Relaxed structures: Pm-3m Ti3InN(110) on P63/mmc MoS2(0001)

4 cells of Ti3InN(110) on 11 of MoS2(0001), with [001] along [5-4-10]; the film is strained by +1.8% and −4.5% in the plane and +1.5% along its normal. The learned potential PET-MAD placed the film on the substrate, for up to three pairs of terminations. DFT then relaxed up to 6 Å on each side of the interface, with the rest of the substrate held and the rest of the film rigid, and the same atoms of each slab alone.

The strained slab of Pm-3m Ti3InN(110) alone (16 In, 16 N and 48 Ti atoms), relaxed in r2SCAN+rVV10:
80
Lattice="-1.5874 8.2483 0 -11.1117 -2.7494 0 0 0 24" pbc="T T F"
Ti -11.032 -0.827 6.716
Ti -7.934 -0.117 6.721
Ti -5.476 0.547 6.716
Ti -2.378 1.257 6.721
Ti -11.825 3.297 6.716
Ti -8.727 4.007 6.721
Ti -6.269 4.672 6.716
Ti -3.172 5.381 6.721
In -9.878 1.59 8.017
In -4.322 2.965 8.017
In -10.671 5.715 8.017
In -5.115 7.089 8.017
N -6.703 0.216 8.237
N -1.147 1.59 8.237
N -7.496 4.34 8.237
N -1.941 5.715 8.237
Ti -7.099 2.278 8.306
Ti -1.543 3.653 8.306
Ti -7.893 6.402 8.306
Ti -2.337 7.777 8.306
Ti -10.855 -0.809 9.683
Ti -8.105 -0.133 9.684
Ti -5.299 0.565 9.683
Ti -2.55 1.242 9.684
Ti -11.648 3.315 9.683
Ti -8.899 3.991 9.684
Ti -6.092 4.689 9.683
Ti -3.343 5.366 9.684
Ti -9.877 1.591 11.133
Ti -4.321 2.966 11.133
Ti -10.67 5.715 11.133
Ti -5.114 7.09 11.133
N -9.481 -0.472 11.186
N -3.926 0.903 11.186
In -7.099 2.278 11.199
N -10.275 3.653 11.186
In -1.543 3.653 11.199
N -4.719 5.027 11.186
In -7.893 6.402 11.199
In -2.337 7.777 11.199
Ti -10.879 -0.818 12.677
Ti -8.081 -0.126 12.673
Ti -5.323 0.557 12.677
Ti -2.525 1.249 12.673
Ti -11.673 3.306 12.677
Ti -8.875 3.998 12.673
Ti -6.117 4.681 12.677
Ti -3.319 5.373 12.673
N -6.706 0.217 14.175
In -9.879 1.592 14.164
N -1.15 1.591 14.175
Ti -7.103 2.279 14.176
In -4.323 2.967 14.164
Ti -1.547 3.654 14.176
N -7.5 4.341 14.175
In -10.673 5.716 14.164
N -1.944 5.716 14.175
Ti -7.896 6.403 14.176
In -5.117 7.091 14.164
Ti -2.34 7.778 14.176
Ti -10.919 -0.843 15.72
Ti -8.058 -0.107 15.719
Ti -5.363 0.532 15.72
Ti -2.502 1.268 15.719
Ti -11.712 3.281 15.72
Ti -8.851 4.017 15.719
Ti -6.157 4.656 15.72
Ti -3.296 5.392 15.719
N -9.485 -0.48 17.007
N -3.929 0.894 17.007
N -10.279 3.644 17.007
N -4.723 5.018 17.007
In -7.108 2.274 17.083
In -1.552 3.648 17.083
In -7.902 6.398 17.083
In -2.346 7.773 17.083
Ti -9.888 1.587 17.222
Ti -4.333 2.962 17.222
Ti -10.682 5.711 17.222
Ti -5.126 7.086 17.222

The interface (16 In, 44 Mo, 16 N, 88 S and 48 Ti atoms), relaxed in r2SCAN+rVV10:
212
Lattice="-1.5874 8.2483 0 -11.1117 -2.7494 0 0 0 48" pbc="T T F"
S -9.525 -1.832 6.656
S -11.113 0.918 6.656
S -7.938 0.918 6.656
S -4.763 0.918 6.656
S -1.589 0.918 6.656
S -9.525 3.667 6.656
S -6.351 3.667 6.656
S -3.176 3.667 6.656
S -7.938 6.417 6.656
S -4.763 6.417 6.656
S -1.589 6.417 6.656
Mo -11.114 -0.916 8.212
Mo -7.939 -0.916 8.212
Mo -4.764 -0.916 8.212
Mo -9.526 1.833 8.212
Mo -6.352 1.833 8.212
Mo -3.177 1.833 8.212
Mo -11.114 4.583 8.212
Mo -7.939 4.583 8.212
Mo -4.764 4.583 8.212
Mo -1.59 4.583 8.212
Mo -3.177 7.332 8.212
S -9.526 -1.831 9.767
S -11.114 0.918 9.767
S -7.939 0.918 9.767
S -4.764 0.918 9.767
S -1.589 0.918 9.767
S -9.526 3.668 9.767
S -6.352 3.668 9.767
S -3.177 3.668 9.767
S -7.939 6.417 9.767
S -4.764 6.417 9.767
S -1.589 6.417 9.767
S -11.112 -0.916 12.817
S -7.937 -0.917 12.817
S -4.762 -0.916 12.817
S -9.524 1.833 12.817
S -6.349 1.833 12.817
S -3.175 1.833 12.817
S -11.112 4.582 12.817
S -7.937 4.582 12.817
S -4.762 4.582 12.817
S -1.587 4.582 12.817
S -3.175 7.332 12.817
Mo -9.524 -1.833 14.373
Mo -11.112 0.916 14.373
Mo -7.937 0.916 14.373
Mo -4.762 0.916 14.373
Mo -1.587 0.916 14.373
Mo -9.524 3.666 14.373
Mo -6.349 3.666 14.373
Mo -3.175 3.666 14.373
Mo -7.937 6.415 14.373
Mo -4.762 6.415 14.373
Mo -1.587 6.415 14.373
S -11.112 -0.916 15.928
S -7.937 -0.917 15.928
S -4.762 -0.916 15.928
S -9.524 1.833 15.928
S -6.349 1.833 15.928
S -3.175 1.833 15.928
S -11.112 4.582 15.928
S -7.937 4.582 15.928
S -4.762 4.582 15.928
S -1.587 4.582 15.928
S -3.175 7.332 15.928
S -9.524 -1.833 19.018
S -11.112 0.916 19.018
S -7.937 0.916 19.018
S -4.762 0.916 19.018
S -1.587 0.916 19.018
S -9.524 3.666 19.018
S -6.349 3.666 19.018
S -3.175 3.666 19.018
S -7.937 6.415 19.018
S -4.762 6.415 19.018
S -1.587 6.415 19.018
Mo -11.112 -0.916 20.574
Mo -7.937 -0.917 20.574
Mo -4.762 -0.916 20.574
Mo -9.524 1.833 20.574
Mo -6.349 1.833 20.574
Mo -3.175 1.833 20.574
Mo -11.112 4.582 20.574
Mo -7.937 4.582 20.574
Mo -4.762 4.582 20.574
Mo -1.587 4.582 20.574
Mo -3.175 7.332 20.574
S -9.524 -1.833 22.13
S -11.112 0.916 22.13
S -7.937 0.916 22.13
S -4.762 0.916 22.13
S -1.587 0.916 22.13
S -9.524 3.666 22.13
S -6.349 3.666 22.13
S -3.175 3.666 22.13
S -7.937 6.415 22.13
S -4.762 6.415 22.13
S -1.587 6.415 22.13
S -4.771 -0.955 25.236
S -3.136 1.821 25.164
S -4.799 4.536 25.21
S -1.536 4.596 25.224
S -3.17 7.386 25.195
S -11.052 -0.888 25.269
S -7.869 -0.892 25.3
S -6.388 1.846 25.261
S -9.55 1.885 25.318
S -11.014 4.644 25.27
S -7.934 4.61 25.356
Mo -4.718 0.93 26.739
Mo -3.178 3.62 26.725
Mo -4.734 6.37 26.744
Mo -1.579 6.498 26.725
Mo -9.464 -1.75 26.794
Mo -11.093 0.888 26.83
Mo -7.983 0.925 26.837
Mo -1.576 0.999 26.781
Mo -6.355 3.662 26.829
Mo -9.487 3.701 26.91
Mo -7.905 6.427 26.874
S -1.657 4.672 28.239
S -4.608 -0.865 28.291
S -6.317 1.742 28.319
S -3.178 1.854 28.323
S -11.143 4.674 28.325
S -3.157 7.366 28.3
S -4.723 4.537 28.354
S -7.94 -0.837 28.547
S -9.599 1.835 28.489
S -8.068 4.49 28.942
S -0.419 1.897 29.232
Ti -7.586 6.586 29.96
Ti -6.382 3.204 30.102
Ti -11.651 1.314 30.182
Ti -1.597 8.028 30.184
Ti -7.422 0.334 31.261
Ti -1.781 1.71 31.261
In -4.621 0.985 31.395
N -7.65 2.409 31.483
N -2.083 3.774 31.451
Ti -8.242 4.43 31.464
N -2.991 7.884 31.505
N -6.996 -1.718 31.618
In -10.084 -0.467 31.643
In -10.942 3.701 31.616
In -5.396 5.288 31.606
Ti -2.602 5.776 31.578
Ti -9.115 1.973 32.845
Ti -3.583 3.36 32.828
Ti -2.804 -0.6 32.916
Ti -5.562 -1.308 33.045
Ti -9.959 6.141 32.98
Ti -6.32 2.734 33.05
Ti -0.779 4.025 33.096
Ti -1.589 8.242 33.076
N -4.093 -0.995 34.495
In -7.306 0.373 34.481
Ti -4.522 1.058 34.546
N -10.404 1.721 34.48
In -1.755 1.73 34.479
N -4.857 3.125 34.471
In -8.08 4.48 34.484
Ti -5.308 5.187 34.532
N -11.245 5.832 34.528
In -2.535 5.848 34.482
Ti -10.069 -0.341 34.605
Ti -10.845 3.759 34.564
Ti -11.027 -2.708 36.01
Ti -8.243 -2.023 36.005
Ti -5.471 -1.333 36.01
Ti -2.688 -0.648 36.005
Ti -11.821 1.416 36.01
Ti -9.037 2.101 36.005
Ti -6.265 2.791 36.01
Ti -3.481 3.476 36.005
N -6.845 -1.683 37.492
In -10.064 -0.308 37.473
N -1.289 -0.308 37.492
Ti -7.278 0.373 37.48
In -4.508 1.067 37.473
Ti -1.722 1.748 37.48
N -7.638 2.441 37.492
In -10.858 3.816 37.473
N -2.083 3.816 37.492
Ti -8.071 4.497 37.48
In -5.302 5.191 37.473
Ti -2.515 5.872 37.48
Ti -8.305 -2.044 38.915
Ti -2.75 -0.67 38.915
Ti -9.099 2.08 38.915
Ti -3.543 3.454 38.915
Ti -11.099 -2.737 39.079
Ti -5.543 -1.362 39.079
Ti -11.893 1.387 39.079
Ti -6.337 2.762 39.079
Ti -10.134 -0.321 40.414
Ti -4.578 1.054 40.414
Ti -10.928 3.803 40.414
Ti -5.372 5.178 40.414
N -9.711 -2.389 40.493
N -4.155 -1.014 40.493
In -7.322 0.355 40.457
N -10.505 1.735 40.493
In -1.766 1.73 40.457
N -4.949 3.11 40.493
In -8.115 4.479 40.457
In -2.559 5.854 40.457
Ti -8.282 -2 41.617
Ti -2.726 -0.625 41.617
Ti -9.075 2.124 41.617
Ti -3.519 3.499 41.617

The strained slab of Pm-3m Ti3InN(110) alone (16 In, 16 N and 48 Ti atoms), relaxed in r2SCAN+rVV10:
80
Lattice="-1.5874 8.2483 0 -11.1117 -2.7494 0 0 0 25.6" pbc="T T F"
Ti -11.096 -2.718 7.138
Ti -5.54 -1.343 7.138
Ti -11.89 1.406 7.138
Ti -6.334 2.78 7.138
In -10.118 -0.362 8.275
In -4.562 1.012 8.275
N -7.742 2.401 8.284
In -10.912 3.762 8.274
N -2.186 3.776 8.284
In -5.356 5.136 8.274
N -8.536 6.525 8.284
N -2.98 7.9 8.284
Ti -7.382 0.341 8.398
Ti -1.827 1.716 8.398
Ti -8.176 4.465 8.397
Ti -2.62 5.84 8.397
Ti -9.135 2.048 9.691
Ti -3.579 3.422 9.691
Ti -9.929 6.171 9.691
Ti -4.373 7.546 9.691
Ti -11.892 1.362 9.886
Ti -6.336 2.737 9.886
Ti -12.685 5.486 9.886
Ti -7.129 6.861 9.886
Ti -10.021 -0.325 11.31
In -7.267 0.371 11.303
Ti -4.465 1.05 11.31
N -10.408 1.739 11.296
In -1.711 1.745 11.303
N -4.852 3.114 11.296
Ti -10.815 3.799 11.31
In -8.061 4.495 11.303
Ti -5.259 5.174 11.31
N -11.202 5.863 11.296
In -2.505 5.87 11.303
N -5.646 7.238 11.296
Ti -10.996 -2.704 12.806
Ti -8.212 -2.019 12.801
Ti -5.44 -1.33 12.806
Ti -2.656 -0.645 12.801
Ti -11.789 1.42 12.806
Ti -9.006 2.105 12.801
Ti -6.234 2.794 12.806
Ti -3.45 3.479 12.801
N -6.813 -1.679 14.288
In -10.032 -0.304 14.269
N -1.257 -0.304 14.288
Ti -7.246 0.377 14.276
In -4.476 1.071 14.269
Ti -1.69 1.751 14.276
N -7.607 2.445 14.288
In -10.826 3.82 14.269
N -2.051 3.82 14.288
Ti -8.04 4.501 14.276
In -5.27 5.195 14.269
Ti -2.484 5.876 14.276
Ti -8.274 -2.041 15.711
Ti -2.718 -0.666 15.711
Ti -9.068 2.083 15.711
Ti -3.512 3.458 15.711
Ti -11.067 -2.733 15.875
Ti -5.512 -1.358 15.875
Ti -11.861 1.391 15.875
Ti -6.305 2.766 15.875
Ti -10.102 -0.317 17.211
Ti -4.547 1.058 17.211
Ti -10.896 3.807 17.211
Ti -5.34 5.182 17.211
N -9.68 -2.385 17.289
N -4.124 -1.011 17.289
In -7.29 0.359 17.253
N -10.474 1.739 17.289
In -1.734 1.733 17.253
N -4.918 3.113 17.289
In -8.084 4.483 17.253
In -2.528 5.858 17.253
Ti -8.25 -1.996 18.413
Ti -2.694 -0.622 18.413
Ti -9.044 2.128 18.413
Ti -3.488 3.502 18.413

The interface (16 In, 44 Mo, 16 N, 88 S and 48 Ti atoms), relaxed in r2SCAN+rVV10:
212
Lattice="-1.5874 8.2483 0 -11.1117 -2.7494 0 0 0 48" pbc="T T F"
S -9.525 -1.832 6.62
S -11.113 0.918 6.62
S -7.938 0.918 6.62
S -4.763 0.918 6.62
S -1.589 0.918 6.62
S -9.525 3.667 6.62
S -6.351 3.667 6.62
S -3.176 3.667 6.62
S -7.938 6.417 6.62
S -4.763 6.417 6.62
S -1.589 6.417 6.62
Mo -11.114 -0.916 8.175
Mo -7.939 -0.916 8.175
Mo -4.764 -0.916 8.175
Mo -9.526 1.833 8.175
Mo -6.352 1.833 8.175
Mo -3.177 1.833 8.175
Mo -11.114 4.583 8.175
Mo -7.939 4.583 8.175
Mo -4.764 4.583 8.175
Mo -1.59 4.583 8.175
Mo -3.177 7.332 8.175
S -9.526 -1.831 9.731
S -11.114 0.918 9.731
S -7.939 0.918 9.731
S -4.764 0.918 9.731
S -1.589 0.918 9.731
S -9.526 3.668 9.731
S -6.352 3.668 9.731
S -3.177 3.668 9.731
S -7.939 6.417 9.731
S -4.764 6.417 9.731
S -1.589 6.417 9.731
S -11.112 -0.916 12.781
S -7.937 -0.917 12.781
S -4.762 -0.916 12.781
S -9.524 1.833 12.781
S -6.349 1.833 12.781
S -3.175 1.833 12.781
S -11.112 4.582 12.781
S -7.937 4.582 12.781
S -4.762 4.582 12.781
S -1.587 4.582 12.781
S -3.175 7.332 12.781
Mo -9.524 -1.833 14.337
Mo -11.112 0.916 14.337
Mo -7.937 0.916 14.337
Mo -4.762 0.916 14.337
Mo -1.587 0.916 14.337
Mo -9.524 3.666 14.337
Mo -6.349 3.666 14.337
Mo -3.175 3.666 14.337
Mo -7.937 6.415 14.337
Mo -4.762 6.415 14.337
Mo -1.587 6.415 14.337
S -11.112 -0.916 15.892
S -7.937 -0.917 15.892
S -4.762 -0.916 15.892
S -9.524 1.833 15.892
S -6.349 1.833 15.892
S -3.175 1.833 15.892
S -11.112 4.582 15.892
S -7.937 4.582 15.892
S -4.762 4.582 15.892
S -1.587 4.582 15.892
S -3.175 7.332 15.892
S -9.524 -1.833 18.982
S -11.112 0.916 18.982
S -7.937 0.916 18.982
S -4.762 0.916 18.982
S -1.587 0.916 18.982
S -9.524 3.666 18.982
S -6.349 3.666 18.982
S -3.175 3.666 18.982
S -7.937 6.415 18.982
S -4.762 6.415 18.982
S -1.587 6.415 18.982
Mo -11.112 -0.916 20.538
Mo -7.937 -0.917 20.538
Mo -4.762 -0.916 20.538
Mo -9.524 1.833 20.538
Mo -6.349 1.833 20.538
Mo -3.175 1.833 20.538
Mo -11.112 4.582 20.538
Mo -7.937 4.582 20.538
Mo -4.762 4.582 20.538
Mo -1.587 4.582 20.538
Mo -3.175 7.332 20.538
S -9.524 -1.833 22.093
S -11.112 0.916 22.093
S -7.937 0.916 22.093
S -4.762 0.916 22.093
S -1.587 0.916 22.093
S -9.524 3.666 22.093
S -6.349 3.666 22.093
S -3.175 3.666 22.093
S -7.937 6.415 22.093
S -4.762 6.415 22.093
S -1.587 6.415 22.093
S -11.107 -0.928 25.21
S -7.906 -0.907 25.152
S -4.709 -0.895 25.242
S -9.524 1.82 25.167
S -6.319 1.844 25.18
S -3.157 1.867 25.225
S -11.103 4.566 25.169
S -7.916 4.599 25.158
S -4.718 4.608 25.225
S -1.569 4.575 25.243
S -3.167 7.326 25.225
Mo -9.475 -1.847 26.716
Mo -7.929 0.928 26.717
Mo -9.497 3.656 26.721
Mo -6.347 3.689 26.713
Mo -7.927 6.424 26.73
Mo -11.074 0.907 26.766
Mo -1.585 0.908 26.772
Mo -4.744 0.963 26.777
Mo -3.158 3.683 26.807
Mo -4.731 6.415 26.814
Mo -1.556 6.427 26.77
S -11.057 -0.988 28.34
S -7.918 -0.907 28.262
S -9.496 1.845 28.296
S -3.154 1.841 28.343
S -6.367 1.889 28.3
S -11.05 4.584 28.3
S -7.925 4.581 28.303
S -4.785 -0.87 28.371
S -4.796 4.56 28.379
S -1.501 4.62 28.405
S -3.132 7.349 28.351
Ti -6.242 3.723 30.492
Ti -11.037 -1.843 30.754
Ti -5.369 -0.614 30.797
Ti -11.877 2.267 30.78
In -9.026 2.933 31.029
N -6.612 5.566 31.046
In -8.246 -1.209 31.07
In -2.67 0.164 31.066
N -11.442 0.282 31.14
In -3.467 4.3 31.085
N -5.784 1.337 31.172
N -12.25 4.375 31.163
Ti -9.994 0.552 32.433
Ti -7.262 1.228 32.422
Ti -4.455 1.955 32.419
Ti -1.706 2.566 32.448
Ti -10.781 4.664 32.434
Ti -8.043 5.271 32.423
Ti -5.244 5.968 32.452
Ti -2.517 6.691 32.477
In -5.462 -0.533 33.947
In -11.017 -1.878 33.955
Ti -2.696 0.172 34.043
N -8.629 0.872 33.967
In -11.811 2.244 33.968
N -3.086 2.23 33.974
In -6.26 3.597 33.955
N -9.426 4.997 33.969
N -3.891 6.355 33.985
Ti -8.227 -1.189 34.051
Ti -9.043 2.932 34.052
Ti -3.477 4.291 34.076
Ti -10.029 0.51 35.483
Ti -7.245 1.209 35.484
Ti -4.484 1.883 35.479
Ti -1.691 2.57 35.494
Ti -10.828 4.654 35.485
Ti -8.037 5.319 35.486
Ti -5.277 6.013 35.492
Ti -2.486 6.709 35.492
Ti -11.018 -1.892 36.977
In -8.239 -1.204 36.985
Ti -5.462 -0.517 36.977
N -11.418 0.169 36.997
In -2.683 0.171 36.985
N -5.862 1.544 36.997
Ti -11.812 2.233 36.977
In -9.033 2.92 36.985
Ti -6.256 3.607 36.977
N -12.212 4.294 36.997
In -3.477 4.295 36.985
N -6.656 5.668 36.997
Ti -10.032 0.516 38.467
Ti -7.242 1.2 38.475
Ti -4.476 1.891 38.467
Ti -1.686 2.575 38.475
Ti -10.826 4.641 38.467
Ti -8.036 5.324 38.475
Ti -5.27 6.015 38.467
Ti -2.48 6.699 38.475
N -8.638 0.855 39.896
N -3.082 2.229 39.896
N -9.432 4.979 39.896
N -3.876 6.353 39.896
Ti -8.234 -1.206 39.987
Ti -2.679 0.168 39.987
Ti -9.028 2.918 39.987
Ti -3.472 4.293 39.987
In -11.014 -1.892 40.051
In -5.458 -0.517 40.051
In -11.807 2.232 40.051
In -6.251 3.607 40.051
Ti -9.903 0.526 41.406
Ti -7.372 1.19 41.414
Ti -4.347 1.901 41.406
Ti -1.816 2.565 41.414
Ti -10.697 4.651 41.406
Ti -8.166 5.314 41.414
Ti -5.141 6.025 41.406
Ti -2.61 6.689 41.414

The strained slab of Pm-3m Ti3InN(110) alone (16 In, 16 N and 48 Ti atoms), relaxed in r2SCAN+rVV10:
80
Lattice="-1.5874 8.2483 0 -11.1117 -2.7494 0 0 0 24" pbc="T T F"
Ti -10.97 -1.88 6.712
Ti -5.413 -0.506 6.713
Ti -11.763 2.245 6.712
Ti -6.208 3.619 6.712
In -8.191 -1.194 6.821
In -2.634 0.181 6.82
In -8.984 2.93 6.82
In -3.428 4.305 6.821
N -11.364 0.177 6.929
N -5.808 1.551 6.93
N -12.157 4.298 6.93
N -6.602 5.676 6.928
Ti -9.944 0.542 8.262
Ti -7.232 1.193 8.262
Ti -4.388 1.917 8.262
Ti -1.675 2.569 8.263
Ti -10.737 4.666 8.263
Ti -8.025 5.318 8.262
Ti -5.182 6.04 8.262
Ti -2.469 6.692 8.262
In -10.968 -1.881 9.768
In -5.412 -0.507 9.768
N -8.587 0.868 9.791
In -11.762 2.243 9.768
N -3.031 2.243 9.792
In -6.206 3.617 9.768
N -9.381 4.993 9.792
N -3.825 6.367 9.791
Ti -8.19 -1.194 9.865
Ti -2.634 0.181 9.864
Ti -8.984 2.93 9.864
Ti -3.428 4.305 9.866
Ti -9.978 0.523 11.301
Ti -7.195 1.215 11.3
Ti -4.422 1.898 11.301
Ti -1.639 2.589 11.301
Ti -10.772 4.647 11.301
Ti -7.988 5.338 11.301
Ti -5.216 6.022 11.301
Ti -2.433 6.714 11.3
Ti -10.965 -1.879 12.787
In -8.186 -1.191 12.794
Ti -5.409 -0.504 12.787
N -11.365 0.182 12.807
In -2.63 0.183 12.794
N -5.809 1.557 12.807
Ti -11.759 2.245 12.787
In -8.98 2.933 12.794
Ti -6.203 3.62 12.787
N -12.159 4.306 12.807
In -3.424 4.308 12.794
N -6.603 5.681 12.807
Ti -9.979 0.529 14.277
Ti -7.189 1.213 14.284
Ti -4.423 1.904 14.277
Ti -1.633 2.588 14.284
Ti -10.773 4.653 14.277
Ti -7.983 5.337 14.284
Ti -5.217 6.028 14.277
Ti -2.427 6.712 14.284
N -8.585 0.867 15.705
N -3.029 2.242 15.705
N -9.379 4.992 15.705
N -3.823 6.366 15.705
Ti -8.181 -1.193 15.797
Ti -2.626 0.181 15.797
Ti -8.975 2.931 15.797
Ti -3.419 4.305 15.797
In -10.96 -1.879 15.86
In -5.405 -0.504 15.86
In -11.754 2.245 15.86
In -6.198 3.62 15.86
Ti -9.85 0.539 17.215
Ti -7.319 1.203 17.223
Ti -4.294 1.914 17.215
Ti -1.763 2.577 17.223
Ti -10.643 4.663 17.215
Ti -8.113 5.327 17.223
Ti -5.088 6.038 17.215
Ti -2.557 6.701 17.223
